Relaxed structures from a DFT study of the gas-phase ligand exchange MoOF4 + AlH(CH3)2 → MoH(O)F3 + Al(CH3)2F

They can include metastable forms and fragments. Learned potentials proposed many of the starting structures.

The products' complex (1 Al, 2 C, 4 F, 7 H, 1 Mo and 1 O atoms, singlet), relaxed in ωB97X-D3(BJ):
16
pbc="F F F"
Mo -2.073 0.007 -0.041
F -3.017 0.475 -1.559
F 1.632 -1.225 -1.74
F -1.229 1.437 0.833
F -0.41 0.64 -1.54
O -3.137 -0.663 1.012
Al 1.036 0.049 -0.86
C -0.31 -1.063 0.732
H -0.757 -1.83 1.38
H 0.327 -1.693 0.079
H 0.283 -0.412 1.399
C 2.169 1.235 0.141
H 2.847 0.68 0.81
H 1.572 1.932 0.75
H 2.801 1.835 -0.536
H -1.734 -1.402 -0.858

An intermediate (1 Al, 2 C, 4 F, 7 H, 1 Mo and 1 O atoms, singlet), relaxed in ωB97X-D3(BJ):
16
pbc="F F F"
Mo 1.136 -0.614 -1.884
F 0.719 -1.324 0.234
F 2.403 0.344 -0.964
F 2.109 -2.169 -1.941
F -0.493 -1.423 -2.129
O 1.25 0.152 -3.327
Al -0.298 0.019 0.713
C 0.62 1.349 1.78
H 0.121 2.331 1.713
H 0.623 1.063 2.846
H 1.668 1.477 1.467
C -2.191 -0.383 0.645
H -2.794 0.534 0.531
H -2.438 -1.06 -0.188
H -2.521 -0.87 1.579
H 0.084 0.575 -1.075

An intermediate (1 Al, 2 C, 4 F, 7 H, 1 Mo and 1 O atoms, singlet), relaxed in ωB97X-V:
16
pbc="F F F"
Mo 1.146 -0.61 -1.91
F 0.713 -1.303 0.216
F 2.412 0.347 -0.99
F 2.103 -2.175 -1.931
F -0.484 -1.415 -2.157
O 1.278 0.135 -3.362
Al -0.308 0.02 0.737
C 0.618 1.351 1.798
H 0.129 2.338 1.725
H 0.617 1.073 2.867
H 1.669 1.468 1.487
C -2.202 -0.389 0.661
H -2.809 0.524 0.535
H -2.442 -1.075 -0.168
H -2.538 -0.87 1.597
H 0.097 0.58 -1.104

The reactants' complex (1 Al, 2 C, 4 F, 7 H, 1 Mo and 1 O atoms, singlet), relaxed in ωB97X-D3(BJ):
16
pbc="F F F"
Mo -0.021 -1.978 -0.185
F -1.275 -0.754 0.813
F 1.24 -2.702 -1.276
F 1.225 -1.413 1.039
F -1.279 -1.902 -1.515
O -0.597 -3.273 0.632
Al -0.848 0.901 0.086
C -0.034 1.944 1.51
H 0.348 2.911 1.138
H 0.813 1.411 1.974
H -0.758 2.174 2.31
C 0.617 0.224 -1.212
H 0.566 1.298 -1.49
H 1.661 0.095 -0.89
H 0.463 -0.268 -2.185
H -2.122 1.331 -0.751

The reactants' complex (1 Al, 2 C, 4 F, 7 H, 1 Mo and 1 O atoms, singlet), relaxed in ωB97X-V:
16
pbc="F F F"
Mo -0.025 -2.001 -0.18
F -1.258 -0.755 0.799
F 1.233 -2.716 -1.278
F 1.225 -1.436 1.035
F -1.278 -1.92 -1.511
O -0.597 -3.3 0.631
Al -0.841 0.925 0.079
C -0.041 1.959 1.522
H 0.338 2.933 1.165
H 0.807 1.428 1.99
H -0.773 2.177 2.319
C 0.62 0.23 -1.219
H 0.585 1.302 -1.515
H 1.667 0.095 -0.9
H 0.464 -0.27 -2.191
H -2.126 1.349 -0.746
